Relaxed surfaces of MgNi3P2 (C2/m)

Miller indices refer to the conventional cell with roughly a = 14.7 Å, b = 3.5 Å, c = 8.9 Å, beta = 107.0°. A slab's termination, or an adsorbate's site, needn't be the most stable one. Unless it was free, the lattice is the bulk crystal's, which may come from another functional.

A (11-3) slab (15 Mg, 45 Ni and 30 P atoms), relaxed in PBEsol:
90
Lattice="7.5859 0 0 2.5594 12.9068 0 0 0 24.6607" pbc="T T F"
P 2.194 8.987 7.156
P 1.675 3.854 7.367
P 5.408 4.834 7.386
Ni 2.176 1.74 7.647
Mg 2.996 6.272 7.698
Mg 6.86 2.584 7.803
Ni 8.071 10.244 7.81
Ni 2.811 11.02 7.785
Ni 8.511 12.886 7.789
Ni 7.551 5.162 7.875
Ni 8.177 7.76 7.921
P 0.646 0.255 7.96
Ni 5.742 6.86 8.028
Ni 4.179 8.907 7.95
Mg 5.467 11.624 8.026
P 4.283 1.364 8.156
Ni 3.738 3.626 8.229
P 6.348 9.058 8.254
P 8.904 11.494 9.419
Ni 1.493 4.137 9.62
P 8.462 6.351 9.551
P 4.418 7.415 9.666
Ni 7.088 0.721 9.916
Mg 2.135 8.889 9.91
Ni 7.149 12.893 9.935
Ni 5.154 2.5 9.973
Mg 5.996 5.126 10.057
Ni 6.778 7.811 10.106
Mg 2.158 1.35 10.21
Ni 7.26 10.335 10.212
Ni 3.391 11.535 10.164
Ni 4.919 9.487 10.253
P 7.521 2.812 10.503
P 3.475 3.938 10.492
Ni 2.844 6.16 10.564
P 5.513 11.708 10.721
P 5.554 1.132 11.672
Ni 8.226 6.718 11.825
P 7.631 8.928 11.87
P 3.574 10.012 11.926
Ni 6.152 3.341 12.139
Ni 3.774 2.548 12.2
Ni 4.356 5.11 12.224
Mg 8.888 11.446 12.201
Ni 7.639 1.263 12.33
Mg 5.126 7.717 12.33
Ni 5.896 10.323 12.437
Mg 1.364 3.987 12.46
Ni 4.1 12.092 12.522
Ni 6.478 12.885 12.461
P 6.678 5.422 12.735
P 2.621 6.505 12.791
Ni 2.026 8.715 12.835
P 2.139 1.395 12.989
P 4.739 3.726 13.94
Ni 7.408 9.273 14.096
P 6.777 11.496 14.168
P 2.732 12.622 14.158
Ni 2.993 5.098 14.448
Ni 5.333 5.947 14.408
Mg 5.535 1.177 14.451
Ni 6.861 3.899 14.497
Ni 3.474 7.622 14.555
Mg 4.256 10.307 14.604
Ni 2.539 0.026 14.688
Ni 0.605 1.806 14.744
Ni 3.103 2.54 14.725
Mg 8.117 6.544 14.751
P 5.834 8.018 14.994
Ni 8.759 11.296 15.041
P 9.376 9.083 15.11
P 1.349 3.939 15.241
P 3.904 6.376 16.407
Ni 6.514 11.808 16.431
P 3.41 1.162 16.505
Mg 4.785 3.809 16.635
Ni 4.51 8.573 16.632
P 7.047 2.272 16.7
Ni 6.073 6.526 16.711
Ni 2.075 7.673 16.74
Ni 2.701 10.272 16.786
Ni 1.742 2.547 16.871
Ni 7.441 4.413 16.875
Ni 2.182 5.189 16.851
Mg 3.392 12.85 16.857
Ni 5.516 0.786 17.014
Mg 7.256 9.161 16.963
P 4.844 10.599 17.275
P 8.577 11.579 17.294
P 8.058 6.446 17.505

A (51-1) slab (15 Mg, 45 Ni and 30 P atoms), relaxed in PBEsol:
90
Lattice="9.6089 0 0 -4.346 10.222 0 0 0 25.3662" pbc="T T F"
P 5.232 2.094 7.526
Ni 3.81 0.387 7.654
P 5.716 6.356 7.755
P 1.809 1.036 7.924
Mg -2.078 8.216 7.886
Ni 5.343 4.246 7.965
P 0.056 4.437 7.97
Ni 3.234 2.736 8.108
Mg 2.899 5.542 8.164
Ni -1.925 5.308 8.254
Ni 0.286 6.557 8.334
Mg 7.862 2.462 8.403
P 0.292 8.826 8.536
Ni 2.37 8.102 8.63
Ni 5.04 8.173 8.64
P 3.695 9.845 8.586
Ni 6.036 0.453 8.764
Ni 0.964 2.79 9.126
Ni 0.388 0.316 9.412
Ni 5.054 2.617 9.816
P 6.564 4.368 9.838
P 2.954 3.465 10.121
Ni 6.442 6.618 10.068
Mg 3.229 0.466 10.22
P 1.348 6.83 10.209
Ni 4.509 5.022 10.32
Ni -0.8 7.801 10.294
P -3.083 8.777 10.449
Mg -0.404 4.816 10.545
Mg 3.805 7.734 10.748
Ni 1.355 9.028 10.713
Ni 7.831 0.31 10.751
P -0.295 2.021 10.769
P 5.789 1.062 11.038
Ni 7.258 2.819 11.162
Ni 2.31 5.258 11.434
Ni 1.675 2.685 11.728
P -1.776 6.769 11.963
Ni 6.334 5.024 12.088
Ni -1.813 9.052 12.307
P 4.306 5.766 12.416
Ni 5.783 7.514 12.418
Mg 4.466 2.941 12.527
P 2.611 9.239 12.571
Mg 0 0 12.683
Ni 4.804 0 12.683
P 2.652 0.983 12.795
Mg 0.796 7.281 12.839
Ni -0.52 2.708 12.948
P 0.957 4.456 12.95
Ni 7.076 1.17 13.059
Ni -1.071 5.198 13.278
P 7.039 3.453 13.403
Ni 3.588 7.537 13.639
Ni 2.953 4.964 13.932
Ni -1.995 7.403 14.204
P -0.526 9.16 14.328
Mg 1.458 2.488 14.618
P 5.558 8.201 14.598
Ni -2.569 9.912 14.615
Ni 3.908 1.194 14.653
Mg 5.667 5.406 14.821
P 8.346 1.445 14.917
Ni 0.754 5.2 15.046
Ni 6.063 2.421 15.072
Mg 2.034 9.756 15.146
P 3.915 3.392 15.157
P 2.309 6.757 15.245
Ni -1.179 3.604 15.299
P -1.301 5.854 15.529
Ni 0.209 7.605 15.55
Ni 4.875 9.906 15.954
Ni 4.299 7.432 16.241
Ni -0.773 9.769 16.602
Ni 0.223 2.049 16.726
Ni 2.893 2.12 16.736
P 1.568 0.377 16.78
P 4.97 1.396 16.83
Ni 4.977 3.665 17.032
Mg -2.599 7.76 16.963
Ni 7.188 4.914 17.112
Mg 2.364 4.68 17.202
Ni 2.029 7.486 17.258
P 5.207 5.785 17.396
Ni -0.08 5.976 17.401
P 3.454 9.186 17.443
Mg 7.341 2.006 17.48
P -0.453 3.866 17.611
Ni 1.453 9.835 17.712
P 0.031 8.128 17.84

A (51-2) slab (15 Mg, 45 Ni and 30 P atoms), relaxed in PBEsol with the first 32 atoms held:
90
Lattice="9.9245 0 0 4.8345 10.3092 0 0 0 24.8806" pbc="T T F"
Ni 7.292 8.222 10.47
Ni 10.957 6.7 10.561
Mg 3.967 0.383 10.692
Ni 4.745 5.084 10.783
P 1.586 1.957 10.906
P 5.257 2.816 10.894
Ni 11.001 4.179 10.853
P 9.388 8.118 11.205
Mg 8.671 5.415 11.504
P 7.954 2.711 11.804
P 12.085 8.013 12.114
P 5.832 8.873 12.102
Ni 12.598 5.745 12.225
Ni 6.341 6.65 12.156
Mg 8.54 0.138 12.316
Ni 6.386 4.129 12.447
Ni 10.05 2.607 12.538
Ni 1.831 0.621 12.642
Ni 5.94 1.614 12.59
Ni 10.33 9.408 12.733
Mg 3.341 3.09 12.864
Ni 10.374 6.886 13.025
Ni 4.118 7.791 12.955
P 10.883 4.664 13.078
P 4.63 5.524 13.066
P 3.926 0.517 13.377
Mg 8.044 8.122 13.676
P 7.328 5.418 13.976
P 6.624 0.411 14.286
P 10.295 1.271 14.274
Ni 5.715 9.358 14.328
Ni 11.971 8.452 14.397
P 4.023 7.555 7.454
Mg 4.825 10.175 7.467
P 3.358 2.627 7.751
P 7.201 3.497 7.836
Ni 3.889 0.468 8.044
Ni 7.702 1.339 8.018
Mg 4.776 5.025 8.033
Ni 12.478 9.042 8.13
Ni 12.178 6.578 8.312
Ni 6.038 7.656 8.337
Ni 11.752 4.055 8.383
P 5.929 0.116 8.535
Ni 5.383 2.398 8.55
Ni 8.011 5.475 8.539
Mg 9.505 8.06 8.546
P 10.162 5.534 8.719
P 7.072 9.568 8.685
Ni 1.786 1.477 8.758
Mg 9.423 2.881 9.134
P 8.531 0.039 9.673
P 6.458 6.175 9.911
P 2.789 5.297 9.954
Ni 3.32 3.036 10.072
Ni 6.961 3.889 10.051
Mg 4.055 7.747 10.149
Ni 6.929 1.375 10.364
Ni 11.384 9.24 10.411
Ni 5.56 10.212 10.385
Mg 7.887 2.849 14.517
Ni 9.409 5.316 14.744
Ni 5.768 6.861 14.664
Ni 4.896 1.888 14.811
Ni 11.115 3.332 14.791
Ni 5.388 4.308 14.766
Mg 2.739 5.727 15.017
Ni 8.565 0.167 15.103
Ni 9.769 9.644 15.123
P 4.003 8.231 15.224
P 10.255 7.372 15.259
P 3.186 3.088 15.694
Mg 2.505 0.302 16.04
Ni 10.113 1.744 16.387
P 9.731 3.973 16.522
P 6.56 7.989 16.504
Ni 6.538 0.843 16.599
P 5.99 3.132 16.623
Mg 7.289 5.478 16.644
Ni 8.72 8.062 16.654
Ni 10.676 5.93 16.832
Ni 4.972 9.477 16.796
Ni 4.507 6.958 16.878
Ni 4.229 4.492 16.977
Ni 4.278 1.861 17.173
Ni 8.038 2.781 17.152
Mg 11.978 8.494 17.155
P 9.581 10.017 17.343
P 8.56 0.623 17.425
P 12.683 5.91 17.675

A (201) slab (18 Mg, 54 Ni and 36 P atoms), relaxed in PBEsol:
108
Lattice="3.5271 0 0 0 26.3263 0 0 0 28.7291" pbc="T T F"
Mg 1.764 20.743 7.374
Mg 0 3.555 7.514
Mg 1.764 16.704 7.55
P 0 18.708 7.683
P 1.764 5.449 7.849
Ni 0 0.61 8.077
Ni 1.764 13.733 8.091
P 1.764 1.818 8.265
P 0 14.957 8.258
Ni 1.764 9.833 9.142
Ni 0 23.016 9.058
Ni 0 5.511 9.227
Ni 1.764 7.349 9.195
Ni 1.764 18.696 9.157
Ni 0 20.584 9.281
P 1.764 11.984 9.444
P 0 25.167 9.393
P 0 8.69 9.545
Ni 1.764 3.705 9.598
Ni 0 16.858 9.623
P 1.764 21.979 9.762
Ni 1.764 0.214 9.851
Ni 0 13.372 9.871
Ni 0 2.038 10.124
Ni 1.764 15.196 10.107
Ni 0 10.945 10.45
Ni 1.764 24.127 10.462
P 1.764 5.654 10.646
P 0 18.803 10.615
Ni 0 7.107 11.129
Ni 1.764 20.267 11.144
P 1.764 2.067 11.368
P 0 15.21 11.356
Mg 1.764 9.157 11.839
Mg 1.764 13.073 11.946
Mg 0 26.252 11.932
Mg 0 4.026 12.022
Mg 1.764 17.175 12.012
Mg 0 22.338 11.97
P 0 11.042 12.649
Ni 0 19.204 12.73
P 1.764 24.245 12.66
Ni 1.764 6.068 12.755
P 0 7.512 13.23
P 1.764 20.651 13.247
Ni 0 15.44 13.548
Ni 1.764 2.307 13.562
Ni 1.764 11.175 13.968
Ni 0 24.374 13.983
Ni 0 12.994 14.053
Ni 1.764 26.19 14.062
P 1.764 4.417 14.218
P 0 17.556 14.202
Ni 0 9.389 14.365
Ni 1.764 22.552 14.365
P 0 1.222 14.527
P 1.764 14.361 14.512
Ni 0 5.784 14.676
Ni 1.764 18.914 14.667
Ni 0 20.731 14.746
Ni 1.764 7.603 14.761
Ni 0 3.338 15.181
Ni 1.764 16.471 15.168
P 0 11.266 15.499
P 1.764 24.453 15.482
Ni 1.764 12.71 15.974
Ni 0 25.9 16
P 0 7.736 16.08
P 1.764 20.859 16.069
Mg 1.764 1.602 16.717
Mg 0 14.752 16.707
Mg 1.764 5.705 16.783
Mg 0 18.852 16.797
Mg 0 22.766 16.759
Mg 1.764 9.62 16.89
P 0 3.567 17.373
P 1.764 16.711 17.361
Ni 0 11.671 17.6
Ni 1.764 24.837 17.585
P 1.764 13.123 18.083
P 0 26.301 18.114
Ni 0 7.832 18.279
Ni 1.764 20.977 18.267
Ni 1.764 3.581 18.622
Ni 0 16.74 18.605
Ni 0 5.406 18.858
Ni 1.764 18.564 18.878
P 1.764 23.125 18.968
Ni 0 1.92 19.106
Ni 1.764 15.073 19.131
P 0 10.088 19.184
P 1.764 6.793 19.285
P 0 19.937 19.337
Ni 0 24.52 19.448
Ni 1.764 11.429 19.534
Ni 0 13.267 19.502
Ni 1.764 0.082 19.572
Ni 1.764 8.945 19.587
Ni 0 22.088 19.671
P 0 3.82 20.471
P 1.764 16.96 20.465
Ni 1.764 5.044 20.638
Ni 0 18.167 20.652
P 1.764 13.328 20.88
P 0 0.07 21.046
Mg 1.764 2.073 21.179
Mg 0 15.223 21.215
Mg 1.764 24.361 21.355

A (201) slab (9 Mg, 27 Ni and 18 P atoms), relaxed in PBEsol with the first 21 atoms held:
54
Lattice="3.5271 0 0 -1.7635 13.1631 0 0 0 28.7291" pbc="T T F"
Mg 1.764 9.153 11.947
Mg 0 0 11.971
Mg 0 4.01 11.996
P 0 11.068 12.616
Ni 1.764 6.056 12.776
P 0 7.492 13.273
Ni 1.764 2.298 13.54
Ni 1.764 11.194 13.943
Ni 0 13.017 14.032
P 1.764 4.396 14.218
Ni 0 9.389 14.365
P 0 1.219 14.511
Ni 0 5.761 14.697
Ni 1.764 7.584 14.786
Ni 0 3.316 15.189
P 0 11.286 15.456
Ni 1.764 12.722 15.953
P 0 7.709 16.113
Mg 1.764 1.604 16.733
Mg 1.764 5.615 16.758
Mg 1.764 9.625 16.782
Mg 0 7.578 7.376
Mg 0 3.554 7.556
P 1.764 5.545 7.709
Ni 0 0.589 8.073
P 1.764 1.809 8.258
Ni 1.764 9.846 9.043
Ni 0 5.538 9.18
Ni 1.764 7.415 9.292
P 1.764 12 9.402
Ni 1.764 3.709 9.634
P 0 8.806 9.758
Ni 1.764 0.211 9.868
Ni 0 2.033 10.091
Ni 0 10.954 10.43
P 1.764 5.649 10.648
Ni 0 7.107 11.167
P 1.764 2.071 11.344
P 0 3.535 17.384
Ni 0 11.666 17.567
P 1.764 13.114 18.066
Ni 0 7.823 18.294
Ni 1.764 3.561 18.628
Ni 0 5.392 18.87
Ni 0 1.896 19.134
P 0 10.079 19.144
P 1.764 6.781 19.274
Ni 1.764 0.093 19.484
Ni 1.764 11.421 19.506
Ni 1.764 8.942 19.568
P 0 3.806 20.474
Ni 1.764 5.031 20.637
P 0 0.15 20.865
Mg 1.764 2.05 21.202

A (511) slab (18 Mg, 54 Ni and 36 P atoms), relaxed in PBEsol with the first 39 atoms held:
108
Lattice="9.6089 0 0 -1.2103 11.4334 0 0 0 26.2022" pbc="T T F"
P 5.417 9.378 10.951
Ni 2.215 5.166 11.206
Mg 7.02 5.166 11.206
P 8.622 0.954 11.46
Ni 8.808 3.204 11.781
P 1.867 9.238 11.933
Ni 6.643 1.981 11.957
Mg 3.881 2.854 12.149
Ni 3.196 7.34 12.132
Ni 3.311 0.102 12.223
Ni 1.035 1.38 12.211
P 4.406 5.491 12.193
P 8.339 7.425 12.241
Ni -0.06 5.576 12.301
Mg -0.746 10.061 12.285
P 1.269 3.678 12.501
Ni 6.102 10.935 12.477
Ni 3.936 9.711 12.653
P 5.333 0.528 12.974
Ni 0.921 7.749 13.228
Mg 5.725 7.749 13.228
P 7.327 3.537 13.483
Ni 7.514 5.787 13.803
P 1.783 0.388 13.956
Ni 5.348 4.564 13.98
Ni 2.016 2.685 14.246
Ni -0.259 3.963 14.234
Mg 2.587 5.437 14.172
P 3.111 8.074 14.216
Ni 1.901 9.923 14.155
Mg 8.779 1.211 14.307
Ni 8.254 8.159 14.324
P 7.044 10.008 14.264
Ni 6.017 2.084 14.5
P -0.026 6.261 14.524
Ni 3.852 0.861 14.676
P 4.038 3.111 14.997
Ni -0.374 10.332 15.251
Mg 4.43 10.332 15.251
Mg 8.373 11.233 7.328
P 0.377 7.187 7.531
Ni 4.997 0.07 7.627
P 4.62 4.044 7.815
P 7.118 0.33 7.957
Ni 0.582 9.346 7.954
P 1.412 2.171 8.075
Ni 5.97 2.234 8.118
Ni 4.601 6.232 8.238
Ni 2.404 7.683 8.163
Ni 8.093 8.189 8.158
Mg 5.272 9.11 8.179
Ni 2.575 0.326 8.293
Mg 2.006 4.806 8.301
P 2.629 9.904 8.317
Ni 8.704 5.854 8.682
Ni 6.519 4.601 8.772
Mg 8.429 2.677 8.943
P 6.64 6.789 8.882
Ni 3.598 2.485 9.069
P -0.918 9.813 9.507
Ni 0.506 0.639 9.796
P 3.181 6.636 9.862
Ni 6.724 10.846 9.917
Mg 5.262 0.247 10.141
P 5.752 2.914 10.138
Ni 4.385 4.609 10.185
P 0.047 4.76 10.228
Ni 3.36 8.931 10.183
Ni 1.118 10.257 10.241
Ni 1.346 2.969 10.256
Mg 0.577 7.471 10.287
P 2.597 1.081 10.435
Ni 7.346 8.361 10.539
Ni 5.207 7.105 10.638
P 6.065 6.129 15.479
Ni 6.233 8.403 15.817
Ni 4.111 7.093 15.914
P 0.483 2.977 16.009
Ni 1.73 1.11 16.166
Ni 0.767 5.216 16.203
Mg 1.286 8.01 16.178
P 1.793 10.756 16.223
P 6.902 1.162 16.298
Ni 8.107 6.566 16.259
Ni 7.03 10.866 16.263
Mg 7.501 3.816 16.443
Ni 4.766 4.65 16.513
P 8.254 8.865 16.602
Ni 2.581 3.423 16.749
P 2.823 5.62 17.099
Ni 9.077 1.507 17.312
Mg 4.198 1.389 17.625
P 4.77 8.747 17.553
Ni 4.92 10.93 17.692
Ni 2.701 9.72 17.809
Ni 0.325 3.746 18.094
P 8.727 5.588 18.153
Mg 6.102 6.424 18.245
Ni 3.269 7.404 18.237
Ni 6.812 9.269 18.222
Mg -0.173 10.709 18.155
P 1.565 1.917 18.313
Ni 6.715 1.89 18.291
P 5.631 3.736 18.323
Ni -0.652 7.822 18.334
Ni 1.172 6.217 18.391
P 8.037 0.029 18.635
P 1.404 8.342 18.921

A (100) slab (6 Mg, 18 Ni and 12 P atoms), relaxed in PBEsol with the first 12 atoms held:
36
Lattice="3.5271 0 0 0 8.9382 0 0 0 27.3663" pbc="T T F"
Ni 0 2.505 11.694
P 0 0.331 12.022
Ni 1.764 7.837 12.264
Mg 0 5.564 12.651
P 1.764 3.452 12.882
Ni 1.764 1.227 13.157
Ni 0 2.719 14.209
P 1.764 6.824 14.242
Mg 0 0 14.819
Ni 1.764 4.469 14.819
P 1.764 2.114 15.397
Ni 0 6.219 15.43
P 0 4.579 7.16
Ni 1.764 0.565 7.427
Mg 1.764 6.723 7.708
Ni 0 2.249 7.877
P 0 8.886 8.306
Ni 1.764 3.996 8.424
Ni 0 5.543 9.413
P 0 3.341 9.715
Mg 1.764 1.209 9.98
Ni 0 7.874 10.316
P 1.764 6.437 10.535
Ni 1.764 4.266 10.908
Ni 1.764 7.673 16.473
P 1.764 5.452 16.795
Mg 0 3.313 17.055
Ni 1.764 1.09 17.332
P 0 8.574 17.569
Ni 0 6.36 17.92
Ni 1.764 4.878 18.932
Ni 0 1.116 19.126
P 1.764 2.39 19.253
Mg 1.764 7.774 19.556
Ni 0 3.491 19.784
P 0 5.705 20.061

A (510) slab (15 Mg, 45 Ni and 30 P atoms), relaxed in PBEsol with the first 35 atoms held:
90
Lattice="8.9382 0 0 2.1784 11.289 0 0 0 25.3668" pbc="T T F"
Ni 3.279 8.752 10.687
P 9.002 4.041 10.932
Mg 7.743 1.67 11.074
Ni 8.397 6.16 11.105
P 7.665 8.367 11.17
Ni 8.612 10.486 11.343
Ni 9.89 8.195 11.385
P 2.509 1.277 11.565
Mg 2.178 5.779 11.582
P 10.786 10.281 11.6
Ni 4.683 1.072 11.821
Ni 3.405 3.364 11.779
P 5.63 3.192 11.994
Ni 4.897 5.398 12.059
Mg 5.552 9.888 12.091
P 4.293 7.517 12.232
Ni 1.077 2.806 12.477
Ni 6.647 7.157 12.683
Ni 1.101 0.218 12.89
P 9.002 6.796 13.134
Mg 7.743 4.425 13.276
Ni 8.397 8.915 13.308
P 7.665 11.121 13.372
Ni 6.433 1.952 13.545
Ni 9.89 10.95 13.587
P 8.607 1.747 13.802
P 2.509 4.032 13.767
Mg 2.178 8.534 13.785
Ni 4.683 3.827 14.024
Ni 3.405 6.119 13.982
P 5.63 5.947 14.197
Mg 3.374 1.354 14.293
Ni 4.897 8.153 14.261
P 4.293 10.272 14.435
Ni 1.077 5.561 14.679
P 4.713 7.037 7.294
Mg 2.14 0.184 7.365
Ni 6.83 6.967 7.539
P 7.729 9.008 7.544
Ni 5.58 9.101 7.545
P 4.423 1.967 7.683
Ni 7.171 11.123 7.714
Mg 5.679 4.29 7.863
Ni 6.742 1.586 8.344
Ni 3.368 8.483 8.257
P 8.946 1.254 8.507
Ni 3.377 6.06 8.716
P 7.785 5.524 8.818
Mg 9.916 10.169 8.834
Ni 8.431 3.349 8.927
Mg 2.204 3.061 9.132
Ni 8.59 7.736 9.113
Ni 9.924 5.444 9.314
P 1.818 7.5 9.386
P 4.673 9.844 9.392
Ni 3.418 0.612 9.626
Ni 6.869 9.637 9.679
P 5.633 0.434 9.771
Ni 4.925 2.592 9.861
Mg 5.657 7.053 9.931
P 4.272 4.683 10.059
Ni 1.041 0.085 10.242
Ni 6.695 4.407 10.495
Ni 6.599 9.903 14.877
Ni 1.145 2.923 15.124
P 9.029 9.643 15.307
Ni 6.191 0.434 15.481
Mg 7.663 7.234 15.454
P 5.493 2.593 15.58
Ni 6.444 4.672 15.695
Ni 7.706 2.411 15.799
P 2.522 6.844 15.967
Ni 3.354 8.895 16.042
P 8.69 4.383 16.104
Ni 4.693 6.6 16.24
Mg 8.888 0.004 16.342
Ni 4.826 10.934 16.441
Mg 3.364 4.157 16.52
P 5.502 8.793 16.547
P 2.232 1.745 16.681
Ni 9.921 8.316 16.685
Ni 4.365 1.419 16.972
Ni 9.889 5.92 17.079
Mg 7.622 10.03 17.509
P 6.618 1.094 17.646
Ni 6.003 3.224 17.626
P 5.519 5.34 17.816
Ni 7.662 5.299 17.759
Ni 6.43 7.38 17.848
P 8.558 7.317 18.088

A (311) slab (15 Mg, 45 Ni and 30 P atoms), relaxed in PBEsol:
90
Lattice="9.0789 0 0 -0.0892 9.6085 0 0 0 27.5349" pbc="T T F"
P 3.94 0.12 7.261
P 0.323 7.168 7.633
Ni 2.156 8.55 7.629
P 6.313 2.923 8.133
Mg 8.801 4.697 8.405
Mg 1.98 1.387 8.61
Ni 7.368 7.13 8.576
Ni 5.376 0.889 8.666
Ni -0.047 9.068 8.723
Ni 5.905 4.927 8.823
Ni 2.05 6.278 8.766
Ni 4.235 3.083 8.927
Ni 7.772 1.61 9.013
Mg 4.516 7.767 8.953
P 6.922 9.165 9.302
P 3.763 5.15 9.414
P 1.885 8.363 9.737
Ni 1.907 3.939 9.775
P 0.163 2.658 10.153
Ni 0.202 7.044 10.191
P 7.267 5.743 10.264
P 4.165 1.596 10.523
Mg 6.592 3.146 10.87
Ni 5.094 5.906 11.033
Ni 6.947 7.765 11.096
Mg 9.022 0.038 11.234
Ni 5.843 0.329 11.2
Ni 9.029 4.796 11.214
Ni 2.056 1.845 11.339
Ni 3.184 9.275 11.266
Ni 3.854 3.656 11.371
Mg 2.457 6.454 11.593
P 4.829 7.939 11.87
P 1.714 3.888 12.142
P 8.92 7.008 12.303
Ni 8.91 2.564 12.366
Ni 7.107 5.755 12.6
P 7.113 1.3 12.741
P 5.215 4.42 12.829
P 2.091 0.324 13.072
Mg 4.53 1.793 13.343
Ni 3.049 4.632 13.64
Ni 4.901 6.467 13.645
Ni 3.664 8.629 13.702
Ni 6.979 3.49 13.767
Ni 1.126 7.96 13.833
Mg 6.934 8.295 13.767
Ni 9.057 0.513 13.89
Ni 1.83 2.348 13.895
Mg 0.349 5.188 14.192
P 2.788 6.656 14.463
P 8.743 2.561 14.706
P 6.845 5.681 14.794
Ni 6.851 1.226 14.935
Ni 5.047 4.417 15.169
P 4.949 9.582 15.232
P 3.165 3.093 15.393
P -0.039 8.65 15.665
Mg 2.422 0.527 15.942
Ni 1.025 3.325 16.164
Ni 2.823 5.135 16.196
Ni 4.928 2.185 16.321
Ni 8.115 6.652 16.335
Mg 4.935 6.942 16.301
Ni 1.605 7.315 16.268
Ni 6.921 8.824 16.438
Ni 8.864 1.075 16.502
Mg 7.366 3.835 16.665
P 0.713 5.385 17.012
P 6.691 1.237 17.271
Ni 4.587 9.545 17.344
P 4.716 4.323 17.382
Ni 2.972 3.041 17.76
P 2.904 8.226 17.798
P 1.116 1.83 18.121
P 6.947 7.424 18.232
Ni 6.186 5.371 18.522
Ni 0.644 3.898 18.608
Mg 0.274 8.823 18.582
Ni 8.052 2.054 18.712
Ni 2.829 0.703 18.769
Ni 4.837 7.521 18.811
Mg 2.899 5.594 18.925
Ni 8.582 6.092 18.869
Ni 6.5 9.46 18.958
Mg 5.157 2.284 19.13
P 7.645 4.058 19.401
Ni 2.634 8.039 19.906
P 4.466 9.421 19.902
P 0.939 6.861 20.274

A (310) slab (12 Mg, 36 Ni and 24 P atoms), relaxed in PBEsol with the first 27 atoms held:
72
Lattice="8.9382 0 0 2.1784 8.8137 0 0 0 25.4438" pbc="T T F"
Ni 3.405 4.308 11.088
Ni 8.397 7.185 11.134
P 5.63 4.088 11.253
Ni 1.101 0.985 11.377
Mg 2.178 6.697 11.5
Ni 1.077 3.594 11.624
P 5.487 0.491 11.748
Ni 7.711 0.271 11.913
Ni 4.897 6.208 11.867
Ni 6.433 2.5 12.445
P 8.607 2.237 12.642
P 4.293 8.217 12.564
Mg 7.743 4.962 12.802
Ni 6.647 7.755 12.911
Mg 3.374 1.734 13.019
P 2.509 4.459 13.179
P 9.002 7.293 13.257
Ni 4.683 4.196 13.377
Ni 3.405 6.426 13.908
Ni 6.219 0.488 13.955
P 5.63 6.205 14.074
Ni 1.101 3.102 14.198
Mg 0 0 14.321
Ni 10.016 5.711 14.445
P 5.487 2.608 14.568
Ni 7.711 2.388 14.734
Ni 4.897 8.326 14.687
Mg 7.736 0.797 7.473
P 8.959 3.075 7.546
P 2.563 0.111 7.633
Ni 6.852 3.468 7.622
Mg 5.79 6.091 7.571
Ni 4.694 0.004 7.85
P 5.531 2.005 8.343
Ni 8.537 5.086 8.293
Ni 3.388 2.028 8.397
Mg 2.17 4.539 8.575
Ni 1.023 1.486 8.745
P 7.809 7.14 8.786
Ni 3.384 7.758 8.817
Ni 4.869 4.061 9
Ni 9.957 7.002 9.192
Ni 6.368 0.388 9.634
P 4.252 6.019 9.725
P 8.594 0.126 9.851
Mg 7.778 2.838 10.01
Ni 6.71 5.586 10.065
Mg 5.655 8.352 10.215
P 2.486 2.366 10.349
P 9.044 5.192 10.41
Ni 4.692 2.111 10.593
Ni 6.472 4.598 15.223
P 2.077 1.517 15.422
P 8.657 4.314 15.438
Mg 7.568 7.182 15.567
Ni 4.361 1.088 15.772
P 2.617 6.517 15.996
P 6.614 0.635 16.143
Ni 4.796 6.262 16.209
Mg 3.401 3.789 16.256
Ni 3.415 8.435 16.601
Ni 6.125 2.656 16.756
Ni 9.911 7.744 16.798
Ni 10.086 5.265 16.962
P 5.566 8.392 17.14
Mg 8.638 1.594 17.356
P 5.719 4.647 17.44
Ni 2.323 1.652 17.522
Ni 7.936 4.351 17.507
Ni 6.54 6.571 17.898
P 8.629 6.551 18.03
P 1.272 3.451 18.137
